Relaxed surfaces of CrP3O9 (P-6c2)

Miller indices refer to the conventional cell with roughly a = 6.6 Å, c = 9.6 Å. A slab's termination, or an adsorbate's site, needn't be the most stable one. Unless it was free, the lattice is the bulk crystal's, which may come from another functional.

A (10-12) slab (8 Cr, 72 O and 24 P atoms, net moment 1.5 μB), relaxed in r2SCAN+U with the first 52 atoms held:
104
Lattice="6.5273 0 0 0 14.8002 0 0 0 29.8829" pbc="T T F"
O 4.098 7.055 11.671
O 5.692 14.455 11.671
O 5.738 3.447 11.799
O 4.053 10.847 11.799
P 2.118 1.067 12.143
O 3.699 1.151 12.072
P 1.146 8.467 12.143
O 6.092 8.552 12.072
P 4.931 0.377 12.727
O 1.624 2.342 12.732
P 4.86 7.777 12.727
O 1.639 9.742 12.732
O 1.408 7.265 13.159
O 1.856 14.665 13.159
O 0.79 4.887 13.503
O 2.474 12.287 13.503
O 5.692 1.297 13.615
Cr 0 3.082 13.567
O 5.555 6.689 13.646
O 4.098 8.698 13.615
Cr 3.264 10.482 13.567
O 4.236 14.089 13.646
P 0.522 6.261 14.007
P 2.742 13.661 14.007
O 4.903 3.782 14.436
O 4.888 11.182 14.436
O 0.835 2.737 15.319
O 2.429 10.137 15.319
O 0.79 6.529 15.447
O 2.474 13.929 15.447
O 2.829 4.234 15.72
O 0.435 11.634 15.72
P 4.409 4.149 15.791
P 5.382 11.55 15.791
P 1.596 3.459 16.375
O 4.903 5.424 16.38
P 1.668 10.859 16.375
O 4.888 12.824 16.38
O 4.671 2.947 16.808
O 5.12 10.347 16.808
O 4.053 0.569 17.151
Cr 0 6.164 17.215
O 5.738 7.969 17.151
Cr 3.264 13.564 17.215
O 2.291 2.371 17.294
O 0.835 4.38 17.263
O 0.973 9.771 17.294
O 2.429 11.78 17.263
P 3.786 1.943 17.656
P 6.005 9.343 17.656
O 1.624 6.864 18.084
O 1.639 14.264 18.084
O 5.136 4.858 7.053
O 4.655 12.258 7.053
O 2.335 4.28 7.937
O 0.929 11.68 7.937
P 5.33 5.362 8.407
P 4.461 12.762 8.407
O 0.34 5.721 8.698
O 2.924 13.121 8.698
O 4.593 6.61 8.86
O 5.198 14.01 8.86
P 1.62 4.833 9.079
P 1.644 12.233 9.079
O 5.075 4.219 9.551
O 4.715 11.619 9.551
O 5.808 1.815 9.841
O 3.983 9.216 9.841
O 0.957 3.677 9.996
Cr 3.282 7.374 9.991
O 2.307 11.077 9.996
Cr 6.509 14.774 9.991
O 2.369 5.696 10.078
O 0.894 13.096 10.078
P 6.01 3.224 10.333
P 3.781 10.624 10.333
O 1.622 0.716 10.789
O 1.642 8.116 10.789
O 5.836 5.825 19.033
O 3.955 13.225 19.033
O 4.027 2.221 19.109
O 5.763 9.622 19.109
O 3.712 7.096 19.368
O 6.078 14.496 19.368
P 2.142 6.908 19.477
P 1.121 14.308 19.477
P 4.949 6.394 20.081
P 4.842 13.794 20.081
O 1.995 5.489 20.163
O 1.269 12.889 20.163
O 1.604 0.631 20.358
O 1.66 8.032 20.358
Cr 3.206 1.633 20.766
Cr 0.058 9.034 20.766
O 4.349 5.206 20.911
O 5.442 12.606 20.911
O 4.233 0.013 21.008
O 5.557 7.413 21.008
O 2.69 3.397 21.343
O 0.574 10.797 21.343
P 2.826 4.9 21.442
P 0.437 12.3 21.442
O 2.517 5.598 22.673
O 0.746 12.998 22.673

A (11-20) slab (8 Cr, 72 O and 24 P atoms, net moment 4 μB), relaxed in r2SCAN+U:
104
Lattice="9.5515 0 0 0 11.3055 0 0 0 28.9285" pbc="T T F"
O 6.22 6.224 6.789
O 8.668 6.691 7.125
O 2.171 5.512 7.57
P 7.271 6.665 7.697
O 2.517 7.985 8.18
O 6.897 8.159 8.285
P 1.779 6.516 8.531
O 0.953 9.883 8.781
O 3.433 10.194 8.937
O 0.385 6.871 8.984
O 7.268 5.83 9.084
P 2.255 9.229 9.072
O 7.85 10.1 9.575
P 7.022 8.876 9.66
Cr 9.486 11.168 9.848
O 2.587 6.287 9.971
Cr 4.813 10.9 9.983
O 5.623 9.23 10.175
O 6.012 1.083 10.279
O 8.504 1.438 10.606
P 7.315 6.191 10.607
O 7.615 7.785 10.639
O 2.252 8.698 10.589
O 1.554 0.455 10.807
P 7.146 1.471 11.196
O 8.456 5.483 11.247
O 5.954 5.946 11.172
P 2.426 7.226 11.218
O 3.053 2.315 11.518
O 3.908 11.276 11.585
P 2.643 0.797 11.726
O 6.846 2.901 11.814
O 1.186 6.916 12.001
O 3.697 7.296 12.016
O 1.256 4.003 12.055
O 3.734 4.584 12.116
O 7.071 0.484 12.445
P 2.658 3.608 12.374
Cr 0.103 5.465 12.779
Cr 4.889 5.978 12.817
O 2.194 0.711 13.232
P 7.114 3.526 13.287
O 8.532 3.946 13.479
O 6.054 4.526 13.572
O 6.053 7.371 13.59
O 8.543 6.815 13.742
O 2.809 3.041 13.869
P 7.184 0.692 14.025
O 6.833 2.244 14.199
O 1.318 5.512 14.328
O 8.589 0.4 14.425
P 7.296 7.275 14.399
P 2.52 1.622 14.529
O 3.813 6.053 14.504
O 6.094 11.165 14.601
O 2.057 7.897 14.729
P 2.408 6.345 14.903
O 7.584 8.694 15.059
O 3.768 1.163 15.186
O 1.277 1.718 15.339
O 3.756 9.598 15.45
O 1.278 10.179 15.356
P 2.338 9.178 15.641
O 6.97 6.363 15.697
Cr 0.114 0.325 16.112
Cr 4.879 11.118 16.15
O 2.295 6.137 16.483
P 7.433 9.261 16.555
O 8.51 10.237 16.812
O 5.962 1.264 16.928
O 8.473 1.644 16.913
O 6.032 9.655 16.874
O 2.07 8.554 17.114
P 7.419 6.449 17.202
O 8.684 5.624 17.343
O 7.828 7.968 17.411
P 7.202 1.573 17.711
P 2.371 7.124 17.732
O 3.68 11.135 17.682
O 1.178 0.294 17.757
O 6.33 6.108 18.122
P 2.539 0.538 18.322
O 2.839 2.132 18.29
O 7.027 3.045 18.339
O 3.729 7.091 18.322
O 1.237 6.736 18.649
O 0.847 3.577 18.753
Cr 0.037 5.247 18.945
O 7.363 0.635 18.957
Cr 4.71 5.515 19.081
P 2.246 3.223 19.268
O 3.074 4.447 19.354
O 2.492 0.177 19.844
O 5.161 1.218 19.945
P 7.031 3.577 19.856
O 8.209 4.541 19.992
O 5.729 4.23 20.148
P 6.555 0.863 20.397
O 2.122 2.506 20.643
O 7.293 2.333 20.748
P 2.495 1.012 21.231
O 6.946 11.165 21.358
O 3.892 1.038 21.804
O 1.445 0.572 22.14

A (10-11) slab (12 Cr, 108 O and 36 P atoms, net moment 0.7 μB), relaxed in r2SCAN+U with the first 92 atoms held:
156
Lattice="11.5688 0 0 3.6828 12.5243 0 0 0 31.358" pbc="T T F"
O 8.001 0.035 11.326
O 9.843 6.297 11.326
O 8.305 2.427 11.974
O 1.846 5.438 12.005
O 7.622 5.433 12.016
O 10.146 8.689 11.974
O 3.687 11.7 12.005
O 9.463 11.695 12.016
O 3.493 0.666 12.056
O 5.334 6.928 12.056
Cr 5.784 5.103 12.647
P 8.951 5.835 12.551
Cr 7.626 11.365 12.647
P 10.792 12.097 12.551
O 6.26 3.27 13.193
O 8.101 9.532 13.193
P 7.461 2.402 13.329
O 3.947 4.82 13.301
O 9.723 4.815 13.312
P 2.618 5.49 13.276
P 9.303 8.664 13.329
O 5.788 11.082 13.301
O 11.564 11.077 13.312
P 4.459 11.752 13.276
O 6.962 0.901 13.424
O 8.803 7.163 13.424
O 0.924 0.742 13.758
O 2.766 7.004 13.758
O 11.094 2.671 14.448
O 1.726 4.829 14.407
O 6.234 5.793 14.437
O 12.935 8.933 14.448
O 3.567 11.091 14.407
O 8.076 12.056 14.437
O 8.361 2.652 14.489
O 10.202 8.914 14.489
P 11.993 1.613 14.984
P 13.835 7.876 14.984
Cr 9.727 3.943 15.079
Cr 11.569 10.205 15.079
O 11.119 5.227 15.625
O 12.961 11.489 15.625
O 1.626 2.053 15.744
O 8.335 5.176 15.733
P 6.855 5.332 15.708
O 3.467 8.316 15.744
O 10.177 11.438 15.733
P 8.697 11.594 15.708
P 12.599 5.306 15.762
P 14.441 11.568 15.762
O 11.15 0.577 15.857
O 12.991 6.839 15.857
O 6.16 3.978 16.191
O 8.001 10.241 16.191
O 4.622 0.108 16.839
O 6.463 6.37 16.839
O 3.939 3.114 16.88
O 9.732 3.119 16.869
O 1.652 4.609 16.921
O 5.781 9.376 16.88
O 11.573 9.381 16.869
O 3.493 10.872 16.921
P 5.268 3.516 17.416
P 7.109 9.778 17.416
Cr 2.102 2.784 17.512
Cr 3.943 9.046 17.512
O 2.577 0.951 18.057
P 10.504 3.171 18.141
O 4.419 7.213 18.057
P 12.345 9.433 18.141
P 3.779 0.083 18.194
O 6.04 2.496 18.176
O 11.833 2.501 18.165
P 5.62 6.345 18.194
O 7.881 8.758 18.176
O 13.674 8.763 18.165
O 5.12 4.845 18.289
O 6.962 11.107 18.289
O 10.652 4.685 18.623
O 12.493 10.947 18.623
O 7.411 0.352 19.313
O 9.612 2.51 19.271
O 2.552 3.475 19.302
O 9.253 6.614 19.313
O 11.453 8.772 19.271
O 4.393 9.737 19.302
O 4.678 0.333 19.353
O 6.519 6.595 19.353
P 10.152 5.557 19.848
P 11.993 11.819 19.848
Cr 6.045 1.624 19.944
Cr 7.886 7.887 19.944
O 4.378 1.293 7.144
O 6.218 7.555 7.144
O 2.176 2.39 8.023
O 4.017 8.654 8.024
P 3.573 1.94 8.18
P 5.414 8.203 8.18
O 4.463 3.184 8.848
O 6.305 9.445 8.849
O 7.83 1.869 9.538
O 9.671 8.131 9.538
O 3.605 0.969 9.556
O 5.445 7.231 9.556
O 3.063 5.083 9.676
O 4.903 11.344 9.676
P 4.046 4.001 10.097
P 5.888 10.263 10.097
Cr 0.084 0.158 10.403
Cr 1.925 6.421 10.404
O 10.061 1.185 10.611
O 11.902 7.448 10.61
P 8.551 1.43 10.711
P 10.392 7.692 10.711
O 1.402 1.38 10.821
O 3.243 7.643 10.823
P 2.935 1.405 10.886
O 5.238 4.47 10.858
P 4.776 7.668 10.887
O 7.079 10.733 10.858
O 3.254 2.953 11.042
O 5.095 9.215 11.043
O 4.757 2.946 20.542
O 6.598 9.208 20.542
O 7.476 2.795 20.621
P 3.261 3.12 20.575
O 9.317 9.057 20.621
P 5.103 9.382 20.575
P 8.953 2.963 20.652
O 9.279 4.523 20.718
O 11.327 5.948 20.668
P 10.794 9.226 20.652
O 11.12 10.785 20.717
O 13.168 12.209 20.668
O 2.738 1.754 21.183
O 4.578 8.017 21.183
O 0.426 1.002 21.347
O 2.267 7.264 21.348
O 2.902 4.232 21.628
O 4.743 10.494 21.629
O 9.63 2.282 21.799
O 11.471 8.544 21.799
Cr 10.401 0.502 22.119
Cr 12.242 6.764 22.118
P 1.601 1.419 22.255
P 3.442 7.681 22.255
O 1.158 2.884 22.745
O 2.998 9.146 22.745
P 2.164 4.105 23.088
O 12.764 5.296 23.124
P 4.005 10.367 23.089
O 14.606 11.558 23.125
O 2.034 0.51 23.298
O 3.875 6.773 23.298
O 3.066 3.843 24.185
O 4.908 10.104 24.185

A (10-10) slab (4 Cr, 36 O and 12 P atoms), relaxed in r2SCAN+U with the first 24 atoms held:
52
Lattice="6.5273 0 0 0 9.5515 0 0 0 24.1657" pbc="T T F"
O 4.236 2.388 10.088
O 2.291 7.164 10.088
P 2.742 2.388 10.649
P 3.786 7.164 10.649
O 2.474 1.116 11.373
O 2.474 3.66 11.373
O 4.053 5.891 11.373
O 4.053 8.436 11.373
Cr 3.264 0 12.793
O 4.888 1.116 12.819
O 4.888 3.66 12.819
Cr 3.264 4.776 12.793
O 1.639 5.891 12.819
O 1.639 8.436 12.819
O 0.435 2.388 13.303
O 6.092 7.164 13.303
P 5.382 2.388 13.413
P 1.146 7.164 13.413
O 2.429 1.116 14.187
O 2.429 3.66 14.187
O 4.098 5.891 14.187
O 4.098 8.436 14.187
P 1.668 2.388 14.317
P 4.86 7.164 14.317
O 1.214 3.26 7.012
O 5.31 6.294 7.011
Cr 6.525 4.777 7.335
O 1.784 0.82 7.445
O 4.754 8.738 7.45
O 3.536 2.567 7.613
O 2.992 7.006 7.612
Cr 0.003 0.007 7.747
P 1.995 2.253 7.798
P 4.535 7.305 7.798
O 5.779 1.734 8.226
O 0.749 7.83 8.232
P 4.755 2.714 8.632
O 5.163 4.145 8.595
O 1.369 5.417 8.581
P 1.774 6.847 8.629
O 1.802 2.461 9.355
O 4.725 7.09 9.355
O 5.147 2.363 14.982
O 1.386 7.135 14.983
O 0.971 2.35 15.732
O 5.549 7.205 15.738
O 6.171 4.508 15.938
P 6.091 3.037 16.121
P 0.491 7.537 16.249
O 0.656 8.967 16.623
O 0.86 6.704 17.439
O 5.644 2.57 17.459
